Relaxed structures: P42/mnm RuO2(110) on Pm-3m BaSnO3(100)

4 cells of RuO2(110) on 5 of BaSnO3(100), with [1-12] along [012]; the film is strained by +4.8% and +3.2% in the plane and −1.8% along its normal. The learned potential PET-MAD placed the film on the substrate, for up to three pairs of terminations. DFT then relaxed up to 6 Å on each side of the interface, with the rest of the substrate held and the rest of the film rigid, and the same atoms of each slab alone.

The interface (25 Ba, 139 O, 32 Ru and 25 Sn atoms), relaxed in r2SCAN+rVV10:
221
Lattice="4.1233 8.2465 0 -8.2465 4.1233 0 0 0 46.08" pbc="T T F"
O -2.065 2.06 7.111
O -6.188 6.183 7.111
O -2.065 6.183 7.111
O 2.059 6.183 7.111
O -2.065 10.307 7.111
Ba -8.245 4.122 7.235
Ba -4.122 4.122 7.235
Ba 0.001 4.122 7.235
Ba -4.122 8.245 7.235
Ba 0.001 8.245 7.235
Sn -2.063 2.059 9.15
Sn -6.186 6.183 9.15
Sn -2.063 6.183 9.15
Sn 2.061 6.183 9.15
Sn -2.063 10.306 9.15
O 0 2.06 9.171
O -6.184 4.122 9.171
O -2.061 4.122 9.171
O -4.123 6.183 9.171
O 0 6.183 9.171
O -6.184 8.245 9.171
O -2.061 8.245 9.171
O 2.062 8.245 9.171
O -4.123 10.307 9.171
O 0 10.307 9.171
O -2.063 2.062 11.22
Ba -4.126 4.12 11.249
Ba -0.003 4.12 11.249
O -6.186 6.185 11.22
O -2.063 6.185 11.22
O 2.061 6.185 11.22
Ba -4.126 8.244 11.249
Ba -0.002 8.244 11.249
Ba 4.121 8.244 11.249
O -2.063 10.309 11.22
O -4.123 2.062 13.284
Sn -2.062 2.062 13.284
O 0 2.062 13.284
O -6.185 4.123 13.284
O -2.062 4.123 13.284
O 2.062 4.123 13.284
Sn -6.185 6.185 13.284
O -4.123 6.185 13.284
Sn -2.062 6.185 13.284
O 0 6.185 13.284
Sn 2.062 6.185 13.284
O -2.062 8.247 13.284
O 2.062 8.246 13.284
O -4.123 10.308 13.284
Sn -2.062 10.308 13.284
Ba 0 0 15.345
O -2.062 2.062 15.345
Ba -4.123 4.123 15.345
Ba 0 4.123 15.345
O -6.185 6.185 15.345
O -2.062 6.185 15.345
O 2.062 6.185 15.345
Ba -4.123 8.246 15.345
Ba 0 8.246 15.345
O -2.062 10.308 15.345
O -4.123 2.062 17.407
Sn -2.062 2.062 17.407
O 0 2.062 17.407
O -6.185 4.123 17.407
O -2.062 4.123 17.407
O 2.062 4.123 17.407
Sn -6.185 6.185 17.407
O -4.123 6.185 17.407
Sn -2.062 6.185 17.407
O 0 6.185 17.407
Sn 2.062 6.185 17.407
O -2.062 8.247 17.407
O 2.062 8.246 17.407
O -4.123 10.308 17.407
Sn -2.062 10.308 17.407
Ba 0 0 19.469
O -2.062 2.062 19.469
Ba -4.123 4.123 19.469
Ba 0 4.123 19.469
O -6.185 6.185 19.469
O -2.062 6.185 19.469
O 2.062 6.185 19.469
Ba -4.123 8.246 19.469
Ba 0 8.246 19.469
O -2.062 10.308 19.469
O -4.107 2.089 21.465
O 2.058 4.123 21.51
O -4.132 6.161 21.459
Sn -2.081 6.186 21.522
O -0.016 6.212 21.522
Sn 2.057 6.189 21.515
O -2.071 8.244 21.48
O 2.075 8.255 21.494
O -4.117 10.299 21.528
Sn -2.05 10.308 21.508
Sn -2.067 2.058 21.564
O 0.006 2.075 21.586
O -6.217 4.138 21.555
O -2.019 4.109 21.563
Sn -6.166 6.19 21.56
Ba -0.009 0.033 23.477
Ba -0.032 8.24 23.518
Ba -4.156 8.253 23.546
O -1.875 10.229 23.52
Ba -4.044 4.081 23.613
Ba 0.009 4.161 23.564
O -2.258 6.207 23.565
O 2.039 6.208 23.557
O -2.218 1.905 23.748
O -5.99 6.307 23.714
O -6.067 3.928 25.224
O -4.24 10.483 25.222
O 0.071 2.129 25.259
O 0.066 6.207 25.268
O -2.129 8.255 25.274
O -2.009 4.241 25.372
Sn -2.304 10.242 25.517
Sn -1.949 6.243 25.619
Sn 2.03 6.363 25.633
Sn -6.264 5.81 25.774
Sn -1.828 2.217 25.887
O 1.919 8.263 26.331
O -4.352 6.095 26.377
O -3.706 2.554 26.554
O -5.859 8.772 26.586
O -7.312 5.056 27.406
O -0.301 3.865 27.493
O -1.448 6.85 27.463
O -2.289 10.097 27.468
O -1.682 1.769 28.205
Ru -3.475 2.898 28.44
Ru 1.749 8.039 28.449
O -4.782 10.997 28.412
O -5.114 4.046 28.531
O -2.756 4.739 28.457
Ru -4.409 5.96 28.486
O 1.083 6.102 28.5
O -3.749 7.914 28.504
Ru -5.447 9.028 28.474
Ru 0.296 2.406 28.572
Ru -0.784 5.38 28.584
O -6.076 7.092 28.588
Ru -1.844 8.502 28.596
O 0.036 9.087 28.56
Ru -2.867 11.653 28.58
O -7.544 4.93 29.742
O -2.367 10.072 29.74
O -0.274 3.884 29.763
O -1.345 6.955 29.755
O -3.372 2.841 30.377
O -4.403 5.952 30.413
O 1.788 8.015 30.366
O -5.418 9.066 30.39
O -0.967 1.948 31.625
O -5.793 3.771 31.613
Ru -3.89 4.402 31.597
Ru -7.509 4.913 31.635
O -1.994 5.033 31.626
O 0.391 5.836 31.618
Ru 2.294 6.473 31.586
O -6.824 6.857 31.625
Ru -1.321 6.985 31.637
Ru -4.926 7.49 31.6
O -3.027 8.13 31.629
O -0.643 8.927 31.614
Ru 1.261 9.56 31.587
Ru -2.347 10.074 31.632
O -4.056 11.223 31.62
Ru -0.284 3.888 31.651
O -3.377 2.859 32.803
O -4.408 5.952 32.803
O 1.777 8.013 32.803
O -5.439 9.044 32.803
O -0.282 3.892 33.534
O -7.498 4.923 33.534
O -1.313 6.985 33.534
O -2.344 10.077 33.534
O -1.673 1.709 34.718
Ru 0.234 2.345 34.713
Ru -3.372 2.859 34.732
O -5.072 4.011 34.722
O -2.704 4.801 34.718
Ru -0.796 5.438 34.713
Ru -4.403 5.951 34.732
O 1.113 6.073 34.722
O -6.103 7.104 34.722
O -3.734 7.894 34.718
Ru 1.782 8.013 34.732
Ru -1.827 8.53 34.713
Ru -5.434 9.044 34.732
O 0.082 9.165 34.722
O -4.765 10.986 34.718
Ru -2.858 11.623 34.713
O -0.283 3.891 35.888
O -7.499 4.922 35.888
O -1.314 6.983 35.888
O -2.345 10.076 35.888
O -3.37 2.86 36.648
O -4.401 5.952 36.648
O 1.784 8.014 36.648
O -5.431 9.044 36.648
Ru -0.277 3.89 37.745
Ru -7.492 4.921 37.745
Ru -1.307 6.983 37.745
Ru -2.338 10.075 37.745
O -0.918 1.96 37.892
O -5.821 3.762 37.885
Ru -3.886 4.408 37.914
O -1.949 5.052 37.892
O 0.363 5.823 37.885
Ru 2.299 6.47 37.914
O -6.852 6.854 37.885
Ru -4.917 7.5 37.914
O -2.979 8.145 37.892
O -0.667 8.916 37.885
Ru 1.268 9.562 37.914
O -4.01 11.237 37.892
O -3.373 2.86 38.941
O -4.404 5.952 38.941
O 1.781 8.014 38.941
O -5.435 9.044 38.941

The strained slab of P42/mnm RuO2(110) alone (64 O and 32 Ru atoms), relaxed in r2SCAN+rVV10:
96
Lattice="4.1233 8.2465 0 -8.2465 4.1233 0 0 0 25.6" pbc="T T F"
O -0.279 3.905 7.042
O -7.495 4.935 7.042
O -1.309 6.997 7.043
O -2.34 10.09 7.043
O -1.698 1.714 8.111
Ru 0.235 2.358 8.062
O -5.047 4.033 8.112
O -2.728 4.806 8.111
Ru -0.795 5.451 8.062
O 1.138 6.095 8.112
O -6.078 7.126 8.112
O -3.759 7.899 8.111
Ru -1.826 8.543 8.062
O 0.107 9.188 8.112
O -4.79 10.991 8.111
Ru -2.857 11.636 8.062
Ru -3.372 2.874 8.242
Ru -4.403 5.966 8.242
Ru 1.782 8.028 8.242
Ru -5.434 9.058 8.242
O -0.279 3.905 9.339
O -7.495 4.936 9.339
O -1.31 6.997 9.339
O -2.341 10.09 9.339
O -3.371 2.874 10.087
O -4.401 5.967 10.087
O 1.784 8.028 10.087
O -5.432 9.059 10.087
O -0.947 1.964 11.24
O -5.793 3.785 11.239
Ru -0.278 3.906 11.239
Ru -7.494 4.937 11.24
O -1.978 5.057 11.24
O 0.392 5.847 11.238
O -6.824 6.878 11.238
Ru -1.309 6.999 11.239
O -3.009 8.149 11.24
O -0.639 8.939 11.239
Ru -2.34 10.091 11.239
O -4.04 11.242 11.24
Ru -3.886 4.421 11.255
Ru 2.299 6.483 11.255
Ru -4.917 7.513 11.255
Ru 1.268 9.575 11.255
O -3.37 2.875 12.435
O -4.4 5.967 12.435
O 1.785 8.029 12.435
O -5.431 9.06 12.435
O -0.274 3.908 13.166
O -7.49 4.939 13.166
O -1.305 7 13.166
O -2.336 10.093 13.166
O -1.665 1.724 14.349
Ru 0.242 2.361 14.345
O -2.696 4.817 14.349
Ru -0.788 5.453 14.345
O -3.727 7.909 14.349
Ru -1.819 8.546 14.345
O -4.757 11.002 14.349
Ru -2.85 11.638 14.345
Ru -3.364 2.874 14.364
O -5.064 4.027 14.354
Ru -4.395 5.967 14.364
O 1.121 6.088 14.354
O -6.095 7.119 14.354
Ru 1.79 8.029 14.364
Ru -5.426 9.059 14.364
O 0.09 9.181 14.354
O -0.275 3.906 15.519
O -7.491 4.937 15.519
O -1.306 6.999 15.519
O -2.337 10.091 15.519
O -3.362 2.875 16.279
O -4.393 5.968 16.279
O 1.792 8.029 16.279
O -5.423 9.06 16.279
Ru -0.269 3.906 17.377
Ru -7.484 4.937 17.377
Ru -1.3 6.998 17.377
Ru -2.33 10.091 17.377
O -0.91 1.975 17.523
O -5.814 3.777 17.516
Ru -3.878 4.423 17.545
O -1.941 5.068 17.523
O 0.371 5.839 17.516
Ru 2.307 6.485 17.545
O -6.844 6.87 17.516
Ru -4.909 7.516 17.545
O -2.971 8.16 17.523
O -0.659 8.931 17.516
Ru 1.276 9.578 17.545
O -4.002 11.253 17.523
O -3.366 2.875 18.573
O -4.396 5.968 18.573
O 1.788 8.029 18.573
O -5.427 9.06 18.573

The interface (25 Ba, 139 O, 32 Ru and 25 Sn atoms), relaxed in r2SCAN+rVV10:
221
Lattice="4.1233 8.2465 0 -8.2465 4.1233 0 0 0 46.08" pbc="T T F"
Sn -2.063 2.06 6.976
O -0.001 2.059 6.957
O -6.182 4.122 6.957
O -2.059 4.122 6.957
Sn -6.187 6.184 6.976
O -4.124 6.182 6.957
Sn -2.063 6.184 6.976
O -0.001 6.182 6.957
Sn 2.06 6.184 6.976
O -6.182 8.245 6.957
O -2.059 8.245 6.957
O 2.064 8.245 6.957
O -4.124 10.306 6.957
Sn -2.063 10.307 6.976
O -0.001 10.306 6.957
Ba -4.125 4.12 8.948
Ba -0.002 4.12 8.948
Ba -4.125 8.243 8.948
Ba -0.002 8.243 8.948
Ba 4.122 8.243 8.948
O -2.062 2.061 9.002
O -6.185 6.184 9.002
O -2.062 6.184 9.002
O 2.062 6.184 9.002
O -2.062 10.307 9.002
O -4.123 2.061 11.058
Sn -2.061 2.06 11.064
O 0.001 2.061 11.058
O -6.183 4.122 11.059
O -2.059 4.122 11.059
Sn -6.184 6.183 11.064
O -4.123 6.184 11.058
Sn -2.061 6.183 11.064
O 0.001 6.184 11.058
Sn 2.062 6.183 11.064
O -6.183 8.245 11.059
O -2.059 8.245 11.059
O 2.064 8.245 11.059
O -4.122 10.308 11.058
Sn -2.061 10.306 11.064
Ba 0 0 13.118
O -2.062 2.062 13.118
Ba -4.123 4.123 13.118
Ba 0 4.123 13.118
O -6.185 6.185 13.118
O -2.062 6.185 13.118
O 2.062 6.185 13.118
Ba -4.123 8.246 13.118
Ba 0 8.246 13.118
O -2.062 10.308 13.118
O -4.123 2.062 15.18
Sn -2.062 2.062 15.18
O 0 2.062 15.18
O -6.185 4.123 15.18
O -2.062 4.123 15.18
O 2.062 4.123 15.18
Sn -6.185 6.185 15.18
O -4.123 6.185 15.18
Sn -2.062 6.185 15.18
O 0 6.185 15.18
Sn 2.062 6.185 15.18
O -2.062 8.247 15.18
O 2.062 8.246 15.18
O -4.123 10.308 15.18
Sn -2.062 10.308 15.18
Ba 0 0 17.242
O -2.062 2.062 17.242
Ba -4.123 4.123 17.242
Ba 0 4.123 17.242
O -6.185 6.185 17.242
O -2.062 6.185 17.242
O 2.062 6.185 17.242
Ba -4.123 8.246 17.242
Ba 0 8.246 17.242
O -2.062 10.308 17.242
O -4.123 2.062 19.303
Sn -2.062 2.062 19.303
O 0 2.062 19.303
O -6.185 4.123 19.303
O -2.062 4.123 19.303
O 2.062 4.123 19.303
Sn -6.185 6.185 19.303
O -4.123 6.185 19.303
Sn -2.062 6.185 19.303
O 0 6.185 19.303
Sn 2.062 6.185 19.303
O -2.062 8.247 19.303
O 2.062 8.246 19.303
O -4.123 10.308 19.303
Sn -2.062 10.308 19.303
Ba 0.004 8.245 21.341
O -2.013 2.04 21.358
Ba -8.239 4.12 21.36
Ba -4.138 4.137 21.357
Ba 0.016 4.111 21.359
O -6.193 6.187 21.382
O -2.096 6.198 21.35
O 2.097 6.173 21.37
Ba -4.136 8.255 21.36
O -2.103 10.333 21.367
O 0.002 6.207 23.317
O 0.001 10.294 23.291
Sn -2.068 2.049 23.413
O -2.063 4.12 23.374
O 2.055 4.111 23.428
O -6.182 4.151 23.444
Sn -2.06 6.195 23.395
O 2.071 8.226 23.433
O -2.067 8.267 23.407
Sn -2.042 10.327 23.443
O 0.014 2.065 23.5
Sn -6.179 6.192 23.502
O -4.135 6.187 23.456
Sn 2.039 6.173 23.461
O -4.128 10.307 23.493
O -2.221 2.072 25.412
O -1.964 6.178 25.386
Ba -0.047 8.23 25.364
Ba -4.176 8.3 25.413
Ba -4.076 12.334 25.392
Ba -0.074 4.097 25.452
Ba -3.995 4.172 25.452
O 1.886 6.111 25.522
O -1.88 10.359 25.471
O -6.132 6.225 25.66
O -1.927 4.29 27.529
O -3.973 10.49 27.541
O -0.821 1.25 27.58
O -2.915 7.427 27.586
O 0.547 3.438 28.523
O -4.349 5.204 28.532
O -5.358 8.319 28.549
O -3.315 2.119 28.634
Ru -1.383 2.769 28.616
O -6.682 4.424 28.593
Ru -2.411 5.863 28.602
Ru -6.028 6.37 28.572
O -0.467 6.52 28.592
Ru -3.437 8.972 28.643
Ru -5.02 3.26 28.729
Ru 1.231 5.382 28.677
O 1.864 7.308 28.664
Ru 3.771 7.919 28.653
O -1.524 9.593 28.678
Ru 0.174 8.45 28.777
O -1.896 4.332 29.846
O -0.868 1.244 29.867
O -2.922 7.39 29.861
O -3.955 10.5 29.871
O 1.191 5.334 30.545
O -6.017 6.386 30.484
O -4.972 3.31 30.58
O 0.163 8.439 30.617
O -0.19 3.168 31.737
Ru 1.716 3.796 31.714
O -7.406 4.208 31.742
Ru -1.892 4.324 31.743
Ru -5.504 4.851 31.725
O -3.596 5.477 31.743
O -1.222 6.26 31.749
Ru -2.924 7.41 31.749
O -4.628 8.558 31.738
Ru -0.865 1.23 31.752
O -2.565 2.382 31.751
Ru 0.688 6.888 31.753
O 2.59 7.529 31.752
O -2.253 9.357 31.751
Ru -0.349 9.995 31.761
Ru -3.954 10.506 31.757
O -4.986 3.29 32.932
O 1.199 5.352 32.932
O -6.016 6.382 32.932
O 0.169 8.444 32.932
O -0.859 1.231 33.663
O -1.89 4.323 33.663
O -2.921 7.415 33.663
O -3.952 10.508 33.663
O -3.281 2.139 34.847
Ru -1.373 2.776 34.842
O -4.312 5.232 34.847
Ru -2.404 5.869 34.842
O 1.873 7.294 34.847
Ru 3.781 7.93 34.842
O -5.342 8.324 34.847
Ru -3.435 8.961 34.842
Ru -4.98 3.29 34.861
O 0.536 3.411 34.851
O -6.68 4.442 34.851
Ru 1.205 5.351 34.861
Ru -6.011 6.382 34.861
O -0.495 6.504 34.851
Ru 0.174 8.444 34.861
O -1.526 9.596 34.851
O -0.86 1.229 36.017
O -1.891 4.322 36.017
O -2.922 7.414 36.017
O -3.953 10.506 36.017
O -4.978 3.29 36.777
O 1.207 5.352 36.777
O -6.009 6.383 36.777
O 0.176 8.444 36.777
Ru -0.854 1.228 37.874
Ru -1.885 4.321 37.874
Ru -2.915 7.413 37.874
Ru -3.946 10.506 37.874
O -2.526 2.39 38.021
O -0.214 3.162 38.014
Ru 1.722 3.808 38.043
O -7.429 4.192 38.014
Ru -5.494 4.839 38.043
O -3.557 5.483 38.021
O -1.245 6.254 38.014
Ru 0.691 6.9 38.043
O 2.628 7.545 38.021
O -4.587 8.575 38.021
O -2.275 9.347 38.014
Ru -0.34 9.993 38.043
O -4.981 3.29 39.07
O 1.204 5.352 39.07
O -6.012 6.383 39.07
O 0.173 8.444 39.07
